Relaxed crystal structures

Rb2NbCl6 (I4/mmm), relaxed in r2SCAN+rVV10:
{"group": "I4/mmm", "cell": {"a": 7.222, "c": 9.479}, "sites": [["Rb", "4d", 0, 0.5, 0.25], ["Nb", "2a", 0, 0, 0], ["Cl", "4e", 0, 0, 0.2509], ["Cl", "8h", 0.2392, 0.2392, 0]]}

Rb2RhCl6 (Fm-3m), relaxed in r2SCAN+rVV10:
{"group": "Fm-3m", "cell": {"a": 9.743}, "sites": [["Rb", "8c", 0.25, 0.25, 0.25], ["Rh", "4a", 0, 0, 0], ["Cl", "24e", 0.2386, 0, 0]]}

RbOsCl6 (R-3), relaxed in r2SCAN+rVV10:
{"group": "R-3", "cell": {"a": 9.227, "c": 8.412}, "sites": [["Rb", "3b", 0, 0, 0.5], ["Os", "3a", 0, 0, 0], ["Cl", "18f", 0.0529, 0.2245, 0.1596]]}

RbRuCl6 (R-3), relaxed in r2SCAN+rVV10:
{"group": "R-3", "cell": {"a": 9.173, "c": 8.395}, "sites": [["Rb", "3b", 0, 0, 0.5], ["Ru", "3a", 0, 0, 0], ["Cl", "18f", 0.0521, 0.2254, 0.1597]]}

Rb4Ru3Cl12 (R-3m), relaxed in r2SCAN+rVV10:
{"group": "R-3m", "cell": {"a": 6.965, "c": 34.099}, "sites": [["Rb", "6c", 0, 0, 0.1195], ["Rb", "6c", 0, 0, 0.2987], ["Ru", "3b", 0, 0, 0.5], ["Ru", "6c", 0, 0, 0.4192], ["Cl", "18h", 0.163, 0.837, 0.4607], ["Cl", "18h", 0.8415, 0.1585, 0.3798]]}

NbMoCl8 (C2), relaxed in r2SCAN+rVV10:
{"group": "C2", "cell": {"a": 11.674, "b": 6.685, "c": 8.153, "beta": 131.84}, "sites": [["Nb", "2a", 0, 0, 0], ["Mo", "2a", 0, 0.567, 0], ["Cl", "4c", 0.0301, 0.5466, 0.3076], ["Cl", "4c", 0.031, 0.0302, 0.3091], ["Cl", "4c", 0.1885, 0.2894, 0.1572], ["Cl", "4c", 0.2183, 0.7836, 0.1817]]}

TiNbCl8 (C2), relaxed in r2SCAN+rVV10:
{"group": "C2", "cell": {"a": 11.554, "b": 6.968, "c": 8.129, "beta": 132.25}, "sites": [["Nb", "2a", 0, 0, 0], ["Ti", "2a", 0, 0.519, 0], ["Cl", "4c", 0.0251, 0.5096, 0.299], ["Cl", "4c", 0.0257, 0.0019, 0.3067], ["Cl", "4c", 0.1954, 0.2575, 0.1672], ["Cl", "4c", 0.2055, 0.7553, 0.1758]]}

RbFeCl4 (I41/a), relaxed in r2SCAN+rVV10:
{"group": "I4_1/a", "origin": 2, "cell": {"a": 6.732, "c": 15.813}, "sites": [["Fe", "4a", 0, 0.25, 0.125], ["Rb", "4b", 0, 0.25, 0.625], ["Cl", "16f", 0.1258, 0.0111, 0.2035]]}

RbOsCl6 (F-43m), relaxed in r2SCAN+rVV10:
{"group": "F-43m", "cell": {"a": 9.779}, "sites": [["Rb", "4c", 0.25, 0.25, 0.25], ["Os", "4a", 0, 0, 0], ["Cl", "24f", 0.236, 0, 0]]}

RbIrCl6 (R-3), relaxed in r2SCAN+rVV10:
{"group": "R-3", "cell": {"a": 9.049, "c": 8.435}, "sites": [["Rb", "3b", 0, 0, 0.5], ["Ir", "3a", 0, 0, 0], ["Cl", "18f", 0.0466, 0.2257, 0.1595]]}

RbOsCl6 (R-3), relaxed in HSE06:
{"group": "R-3", "cell": {"a": 9.909, "c": 8.533}, "sites": [["Rb", "3b", 0, 0, 0.5], ["Os", "3a", 0, 0, 0], ["Cl", "18f", 0.0562, 0.2106, 0.1566]]}

RbOsCl6 (C2/c), relaxed in r2SCAN+rVV10:
{"group": "C2/c", "cell": {"a": 11.693, "b": 6.09, "c": 11.813, "beta": 101.64}, "sites": [["Rb", "4e", 0, 0.0986, 0.25], ["Os", "4c", 0.25, 0.25, 0], ["Cl", "8f", 0.4216, 0.1061, 0.1058], ["Cl", "8f", 0.2128, 0.4128, 0.1654], ["Cl", "8f", 0.35, 0.5596, 0.9639]]}

RbOsCl6 (P4/nmm), relaxed in r2SCAN+rVV10:
{"group": "P4/nmm", "origin": 2, "cell": {"a": 7.053, "c": 9.21}, "sites": [["Rb", "2a", 0.75, 0.25, 0], ["Os", "2c", 0.25, 0.25, 0.264], ["Cl", "2c", 0.25, 0.25, 0.0059], ["Cl", "2c", 0.25, 0.25, 0.5069], ["Cl", "8j", 0.0186, 0.0186, 0.2561]]}
